Relaxed crystal structures

WSe2 (P-6m2), relaxed in r2SCAN+rVV10:
{"group": "P-6m2", "cell": {"a": 3.302, "c": 13.165}, "sites": [["W", "1a", 0, 0, 0], ["Se", "2h", "1/3", "2/3", 0.1264], ["W", "1f", "2/3", "1/3", 0.5], ["Se", "2g", 0, 0, 0.3736]]}

WSe2 (P63mc), relaxed in r2SCAN+rVV10:
{"group": "P6_3mc", "cell": {"a": 3.301, "c": 26.311}, "sites": [["W", "2a", 0, 0, 0], ["Se", "2b", "1/3", "2/3", 0.0633], ["Se", "2b", "1/3", "2/3", 0.9367], ["W", "2b", "1/3", "2/3", 0.7502], ["Se", "2a", 0, 0, 0.8135], ["Se", "2a", 0, 0, 0.6869]]}
